Relaxed structures from a DFT study of a Si vacancy near the interface of SiO2 on the polar faces of 4H-SiC

They can include metastable forms and reference structures, such as a clean host or a free molecule. Learned potentials proposed many of the starting structures, and made any amorphous part.

A periodic cell (C91H8O63Si119, charge -3, net moment 1 μB), relaxed in HSE06:
281
Lattice="11.0972 0 0 -0.4268 11.089 0 -0.8096 0.6209 25.9901" pbc="T T T"
C 4.062 4.632 0.518
C 3.168 7.621 0.634
C 7.964 1.047 0.746
C 4.938 1.631 0.665
C 0.97 5.299 0.73
C 6.152 6.861 0.708
C 8.273 9.032 0.706
C 10.849 0.113 0.772
C 1.889 2.384 0.765
C 10.016 3.056 0.798
C 7.034 3.89 0.798
C 9.182 6.068 0.816
C 0.18 8.29 0.802
C 5.301 9.815 0.79
C 2.316 10.56 0.771
Si 2.75 5.85 1.199
Si 3.626 2.894 1.264
Si 5.74 5.129 1.323
Si 7.031 10.322 1.296
Si 1.457 0.666 1.404
Si 6.603 2.174 1.383
Si 0.611 3.581 1.412
Si 8.739 4.324 1.423
Si 7.852 7.323 1.371
Si 4.874 8.085 1.359
Si 1.888 8.814 1.368
Si 9.985 9.497 1.412
Si 4.031 11.037 1.392
Si 9.636 1.365 1.519
Si -0.224 6.587 1.453
C 2.755 5.839 3.133
C 3.624 2.894 3.174
C 5.731 5.109 3.208
C 7.867 7.322 3.224
C 4.874 8.071 3.228
C 1.904 8.796 3.225
C 7.032 10.308 3.19
C 1.464 0.675 3.254
C 9.607 1.389 3.335
C 6.598 2.147 3.256
C 0.62 3.611 3.275
C 8.74 4.359 3.281
C -0.212 6.571 3.28
C 10.005 9.514 3.264
C 4.031 11.032 3.257
Si 2.342 4.124 3.838
Si 4.449 6.34 3.84
Si 6.173 0.418 3.884
Si 3.172 1.169 3.886
Si 0.215 1.888 3.937
Si 8.309 2.63 3.916
Si 5.312 3.385 3.863
Si 10.451 4.859 3.922
Si 7.446 5.608 3.885
Si 1.49 7.078 3.865
Si 9.58 7.798 3.949
Si 6.598 8.566 3.85
Si 3.59 9.3 3.894
Si 0.624 10.028 3.945
Si 8.743 10.733 3.91
C 2.351 4.125 5.742
C 4.452 6.335 5.736
C 1.494 7.072 5.748
C 9.537 7.646 5.709
C 6.594 8.55 5.74
C 0.782 10.083 5.712
C 8.584 10.883 5.722
C 6.157 0.409 5.768
C 3.197 1.2 5.776
C 0.215 1.891 5.802
C 8.304 2.641 5.788
C 5.316 3.377 5.755
C 10.465 4.828 5.788
C 7.413 5.581 5.764
C 3.63 9.281 5.777
Si 1.477 0.616 6.389
Si 9.603 1.387 6.401
Si 6.593 2.129 6.378
Si 3.62 2.893 6.389
Si 0.644 3.614 6.382
Si 8.734 4.377 6.372
Si 5.727 5.103 6.364
Si 2.751 5.854 6.379
Si -0.251 6.619 6.353
Si 7.915 7.335 6.35
Si 4.898 8.062 6.371
Si 1.866 8.83 6.371
Si 7.016 10.253 6.41
Si 4.02 11.018 6.388
C -0.212 6.587 8.247
C 7.859 7.334 8.243
C 1.48 0.672 8.298
C 9.581 1.396 8.271
C 6.582 2.126 8.266
C 3.615 2.89 8.293
C 0.649 3.627 8.266
C 8.733 4.364 8.26
C 5.722 5.111 8.252
C 2.758 5.843 8.283
C 4.887 8.06 8.273
C 1.904 8.798 8.281
C 7.009 10.276 8.299
C 4.029 11.019 8.294
C 10.001 9.548 8.469
Si 10.041 3.105 8.843
Si 6.995 3.86 8.827
Si 9.167 6.134 8.814
Si 7.883 0.91 8.905
Si 4.881 1.648 8.928
Si 1.906 2.389 8.914
Si 4.031 4.612 8.91
Si 1.042 5.358 8.894
Si 6.176 6.836 8.878
Si 3.177 7.577 8.901
Si 0.161 8.339 8.867
Si 8.338 9.056 8.884
Si 5.309 9.784 8.914
Si 2.315 10.519 8.903
Si -0.671 11.225 8.891
C 10.05 3.104 10.713
C 6.983 3.849 10.687
C 9.162 6.129 10.677
C 7.879 0.922 10.829
C 1.911 2.412 10.834
C 4.037 4.61 10.826
C 1.053 5.34 10.819
C 6.161 6.827 10.788
C 3.194 7.567 10.822
C 0.212 8.277 10.806
C 8.26 9.038 10.82
C 5.3 9.786 10.83
C 2.32 10.525 10.81
C -0.663 11.31 10.822
C 4.879 1.65 10.869
Si 8.734 4.365 11.081
Si 10.01 9.545 11.319
Si 1.464 0.68 11.403
Si 9.594 1.431 11.443
Si 6.607 2.162 11.435
Si 0.604 3.623 11.44
Si 5.77 5.094 11.376
Si 2.761 5.846 11.437
Si -0.252 6.568 11.384
Si 7.876 7.307 11.38
Si 4.899 8.059 11.447
Si 1.89 8.794 11.408
Si 7.015 10.273 11.433
Si 3.599 2.901 11.484
Si 4.012 10.996 11.466
C 8.735 4.34 12.812
C 10.013 9.559 13.242
C 1.478 0.68 13.275
C 5.815 5.081 13.27
C -0.287 6.527 13.3
C 7.897 7.265 13.29
C 1.881 8.798 13.298
C 7.014 10.284 13.336
C 9.576 1.458 13.438
C 6.618 2.179 13.38
C 0.561 3.626 13.412
C 2.782 5.859 13.355
C 4.917 8.056 13.408
C 4.018 10.983 13.405
C 3.581 2.922 13.463
Si 10.19 4.794 13.835
Si 7.638 5.438 13.785
Si 9.597 7.82 13.823
Si 8.354 2.881 13.864
Si 5.346 3.414 13.945
Si 4.551 6.299 13.906
Si 1.417 7.072 13.881
Si 6.663 8.527 13.949
Si 0.608 10.043 13.865
Si 8.732 10.773 13.908
Si 6.169 0.432 13.952
Si 3.159 1.147 13.956
Si 0.219 1.873 13.982
Si 2.245 4.196 14.024
Si 3.554 9.218 14.02
C 8.715 4.402 15.129
H 1.271 7.136 15.333
O 4.779 6.161 15.549
O 9.543 7.944 15.466
O 0.666 10.207 15.525
O 6.057 0.453 15.581
O 2.953 1.03 15.597
O 5.503 3.623 15.59
O 6.989 8.563 15.593
O 8.737 10.515 15.553
O 0.419 1.655 15.659
O 2.004 4.481 15.658
O 3.333 8.95 15.656
Si 8.491 9.003 16.099
Si 1.524 0.539 16.197
H 8.698 4.443 16.214
Si 5.18 4.912 16.5
Si 6.206 0.761 17.132
H 10.384 1.739 17.052
Si 2.405 5.138 17.08
O 2.445 6.752 17.101
Si 3.074 8.249 17.097
O 7.435 1.786 17.337
O 3.884 4.579 17.414
O 6.265 5.274 17.644
O 4.876 1.478 17.738
O 8.75 8.946 17.677
O 4.524 8.193 17.803
O 1.218 11.487 17.809
O 10.013 1.561 17.928
O 6.048 10.425 17.872
O 2.078 9.09 18.067
O 1.51 4.601 18.322
Si 8.605 2.158 18.379
O 8.707 3.779 18.525
Si 5.567 9.082 18.635
O 8.935 6.483 18.712
Si 8.384 7.997 18.918
Si 1.476 10.321 18.924
O 6.774 8.087 19.038
Si 4.54 2.225 19.134
Si 5.862 5.043 19.231
O 2.979 2.612 19.277
O 5.465 3.494 19.421
Si 8.68 5.078 19.489
Si 1.879 3.726 19.645
H 4.819 5.946 19.705
O 0.072 10.021 19.659
O 8.186 1.453 19.775
O 4.859 9.562 19.992
O 7.201 5.236 20.124
O 2.51 10.666 20.147
O 0.518 3.027 20.174
O 9.045 8.6 20.247
O 4.953 1.17 20.273
O 9.769 4.858 20.654
Si 4.056 10.774 20.669
Si 10.093 9.683 20.816
O 2.434 4.661 20.873
Si 8.674 1.16 21.281
Si -0.518 3.605 21.291
O 9.249 10.973 21.305
O 9.545 2.458 21.72
O 1.05 6.686 21.763
O -0.243 8.994 22.062
O 7.342 0.941 22.189
Si 1.662 5.243 22.187
O 4.518 10.697 22.214
O 0.42 4.209 22.479
Si 0.196 7.621 22.779
Si 5.624 11.539 23.076
O 9.972 6.779 23.221
O 2.543 5.487 23.51
O 5.222 1.584 23.832
O 1.159 7.914 24.038
O 8.848 4.447 24.11
O 4.111 3.697 24.239
O 9.745 2.025 24.326
O 5.066 6 24.313
O 3.932 8.189 24.273
O 6.663 8.256 24.292
O 2.362 10.111 24.34
O 8.706 10.382 24.341
O 6.171 10.654 24.284
O -0.001 11.261 24.343
O 2.64 1.57 24.375
Si 9.59 5.866 24.504
Si 3.682 5.171 24.641
Si 4.082 2.204 24.784
Si 5.311 7.518 24.847
Si 2.442 8.564 24.794
Si 7.315 9.676 24.86
Si 1.496 11.322 24.935
Si 9.631 11.628 24.92
Si 8.8 3.119 25.081
O -0.09 5.675 25.299
O 7.443 2.15 25.353
O 8.535 6.74 25.364
H 1.002 3.027 25.662
H 6.259 4.496 25.695
H -0.653 8.873 25.699
H 4.452 10.445 25.689

A periodic cell (C91H8O63Si119, charge -4), relaxed in HSE06:
281
Lattice="11.0972 0 0 -0.4268 11.089 0 -0.8096 0.6209 25.9901" pbc="T T T"
C 4.061 4.632 0.522
C 3.167 7.621 0.637
C 7.963 1.048 0.749
C 4.938 1.631 0.669
C 0.97 5.299 0.733
C 6.151 6.862 0.711
C 8.272 9.033 0.708
C 10.848 0.114 0.774
C 1.888 2.384 0.769
C 10.015 3.059 0.798
C 7.034 3.89 0.803
C 9.181 6.068 0.819
C 0.178 8.292 0.803
C 5.299 9.816 0.788
C 2.315 10.56 0.774
Si 2.749 5.851 1.206
Si 3.624 2.892 1.272
Si 5.741 5.13 1.332
Si 7.029 10.322 1.309
Si 1.453 0.665 1.412
Si 6.605 2.174 1.394
Si 0.609 3.58 1.419
Si 8.739 4.326 1.432
Si 7.853 7.326 1.379
Si 4.874 8.087 1.366
Si 1.885 8.814 1.375
Si 9.982 9.5 1.429
Si 4.03 11.036 1.401
Si 9.634 1.366 1.529
Si -0.224 6.589 1.458
C 2.757 5.838 3.135
C 3.623 2.893 3.178
C 5.732 5.11 3.213
C 7.869 7.326 3.227
C 4.874 8.072 3.23
C 1.903 8.795 3.227
C 7.029 10.308 3.188
C 1.461 0.673 3.257
C 9.61 1.395 3.333
C 6.599 2.147 3.262
C 0.62 3.612 3.278
C 8.739 4.362 3.287
C -0.21 6.571 3.281
C 9.996 9.522 3.268
C 4.029 11.033 3.262
Si 2.341 4.123 3.841
Si 4.451 6.342 3.844
Si 6.178 0.415 3.9
Si 3.166 1.165 3.893
Si 0.208 1.885 3.943
Si 8.313 2.627 3.932
Si 5.313 3.384 3.869
Si 10.45 4.861 3.928
Si 7.45 5.614 3.891
Si 1.49 7.078 3.867
Si 6.602 8.575 3.854
Si 3.588 9.301 3.9
Si 9.585 7.808 3.956
Si 0.612 10.023 3.953
Si 8.728 10.749 3.974
C 2.348 4.125 5.744
C 4.453 6.338 5.739
C 1.498 7.067 5.75
C 9.546 7.622 5.709
C 6.599 8.565 5.74
C 0.803 10.074 5.713
C 8.586 10.882 5.726
C 6.125 0.414 5.778
C 3.179 1.203 5.78
C 0.201 1.885 5.804
C 8.297 2.673 5.798
C 5.311 3.381 5.758
C 10.469 4.822 5.793
C 7.409 5.598 5.768
C 3.635 9.278 5.781
Si 7.919 7.352 6.345
Si 1.46 0.611 6.383
Si 9.563 1.348 6.37
Si 6.594 2.128 6.372
Si 3.616 2.892 6.386
Si 0.638 3.6 6.378
Si 8.728 4.388 6.371
Si 5.728 5.107 6.361
Si 2.753 5.852 6.377
Si -0.248 6.61 6.351
Si 4.911 8.07 6.367
Si 1.875 8.827 6.368
Si 7.054 10.293 6.377
Si 4.008 11.023 6.386
C 7.862 7.337 8.243
C 1.477 0.669 8.299
C 9.576 1.396 8.264
C 6.58 2.128 8.268
C 3.613 2.889 8.295
C 0.649 3.623 8.267
C 8.733 4.37 8.264
C 5.723 5.112 8.254
C 2.76 5.842 8.285
C -0.208 6.582 8.25
C 4.891 8.061 8.273
C 1.909 8.794 8.284
C 7.008 10.281 8.293
C 4.024 11.019 8.297
C 10.011 9.538 8.514
Si 10.036 3.099 8.832
Si 6.996 3.86 8.823
Si 9.169 6.137 8.811
Si 7.884 0.908 8.895
Si 4.881 1.647 8.921
Si 1.904 2.385 8.908
Si 4.032 4.611 8.906
Si 1.043 5.352 8.89
Si 6.179 6.839 8.873
Si 3.182 7.577 8.896
Si 0.169 8.33 8.869
Si 8.334 9.062 8.872
Si 5.315 9.789 8.902
Si 2.313 10.517 8.9
Si -0.676 11.229 8.88
C 10.05 3.105 10.71
C 6.984 3.85 10.687
C 9.164 6.13 10.679
C 7.878 0.922 10.83
C 1.912 2.41 10.834
C 4.039 4.608 10.827
C 1.055 5.336 10.82
C 6.163 6.826 10.788
C 3.198 7.565 10.823
C 0.221 8.268 10.812
C 8.255 9.038 10.819
C 5.299 9.786 10.828
C 2.318 10.523 10.812
C -0.663 11.315 10.822
C 4.879 1.65 10.869
Si 8.736 4.366 11.075
Si 10.011 9.543 11.289
Si 1.462 0.679 11.399
Si 9.593 1.431 11.435
Si 6.608 2.162 11.428
Si 0.604 3.62 11.433
Si 5.771 5.094 11.371
Si 2.762 5.844 11.432
Si -0.248 6.565 11.382
Si 7.877 7.309 11.374
Si 4.902 8.06 11.44
Si 1.894 8.79 11.406
Si 7.015 10.274 11.426
Si 3.599 2.9 11.478
Si 4.012 10.995 11.459
C 8.736 4.34 12.809
C 10.013 9.558 13.232
C 1.478 0.679 13.276
C 5.815 5.081 13.27
C -0.286 6.524 13.302
C 7.898 7.264 13.289
C 1.883 8.797 13.3
C 7.014 10.284 13.335
C 9.576 1.458 13.437
C 6.618 2.179 13.379
C 0.562 3.625 13.413
C 2.783 5.857 13.355
C 4.918 8.056 13.408
C 4.019 10.982 13.405
C 3.581 2.92 13.463
Si 10.19 4.793 13.832
Si 7.639 5.439 13.781
Si 9.599 7.821 13.815
Si 6.17 0.431 13.946
Si 8.355 2.88 13.859
Si 5.346 3.413 13.941
Si 4.551 6.299 13.901
Si 1.418 7.071 13.877
Si 6.665 8.527 13.944
Si 0.607 10.041 13.858
Si 8.735 10.772 13.899
Si 3.159 1.146 13.952
Si 0.217 1.872 13.978
Si 2.246 4.194 14.019
Si 3.555 9.219 14.015
C 8.714 4.401 15.126
H 1.275 7.134 15.331
O 4.776 6.161 15.549
O 9.546 7.944 15.462
O 0.666 10.204 15.523
O 8.739 10.515 15.549
O 6.058 0.453 15.579
O 2.954 1.028 15.597
O 5.501 3.621 15.589
O 6.99 8.563 15.593
O 0.417 1.653 15.66
O 2.008 4.478 15.659
O 3.337 8.952 15.658
Si 8.493 9.003 16.091
Si 1.524 0.536 16.19
H 8.697 4.441 16.212
Si 5.181 4.912 16.494
H 10.384 1.731 17.041
Si 6.205 0.763 17.126
Si 2.409 5.137 17.076
O 2.447 6.752 17.105
Si 3.075 8.249 17.093
O 7.432 1.787 17.339
O 3.887 4.58 17.416
O 6.267 5.273 17.64
O 4.875 1.48 17.734
O 8.752 8.945 17.671
O 4.524 8.192 17.805
O 1.218 11.484 17.805
O 10.014 1.563 17.92
O 6.045 10.429 17.872
O 2.08 9.087 18.069
O 1.513 4.602 18.32
Si 8.607 2.156 18.377
O 8.707 3.777 18.527
Si 5.567 9.083 18.633
O 8.935 6.482 18.711
Si 8.385 7.998 18.912
Si 1.477 10.321 18.921
O 6.776 8.089 19.036
Si 4.539 2.226 19.13
Si 5.862 5.043 19.225
O 2.979 2.613 19.277
O 5.465 3.494 19.42
Si 8.68 5.077 19.488
Si 1.88 3.728 19.644
H 4.82 5.947 19.701
O 0.075 10.02 19.66
O 8.192 1.449 19.772
O 4.86 9.562 19.991
O 7.2 5.236 20.121
O 2.513 10.668 20.143
O 0.517 3.03 20.17
O 9.047 8.6 20.241
O 4.955 1.17 20.266
O 9.768 4.859 20.654
Si 4.058 10.775 20.669
Si -1.002 9.68 20.817
O 2.435 4.662 20.873
Si 8.674 1.158 21.282
Si -0.517 3.606 21.292
O 9.25 10.971 21.302
O 9.547 2.457 21.715
O 1.047 6.682 21.763
O -0.243 8.987 22.06
O 7.339 0.943 22.183
Si 1.665 5.243 22.191
O 4.519 10.701 22.212
O 0.424 4.205 22.477
Si 0.196 7.617 22.785
Si 5.623 11.542 23.081
O 9.972 6.775 23.223
O 2.546 5.485 23.51
O 5.218 1.588 23.828
O 1.164 7.911 24.035
O 8.853 4.443 24.104
O 4.108 3.697 24.239
O 9.741 2.022 24.325
O 5.064 6.002 24.313
O 3.931 8.192 24.274
O 6.66 8.259 24.292
O 2.355 10.11 24.338
O 8.705 10.384 24.339
O 6.174 10.654 24.279
O -0.002 11.266 24.342
O 2.643 1.567 24.376
Si 9.589 5.862 24.511
Si 3.683 5.17 24.651
Si 4.081 2.205 24.793
Si 2.443 8.565 24.803
Si 5.31 7.52 24.855
Si 7.316 9.677 24.869
Si 1.493 11.322 24.943
Si 9.63 11.628 24.928
Si 8.799 3.118 25.087
O -0.088 5.679 25.298
O 7.439 2.153 25.352
O 8.53 6.734 25.364
H 1.001 3.026 25.666
H 6.261 4.494 25.701
H -0.656 8.877 25.7
H 4.444 10.446 25.688
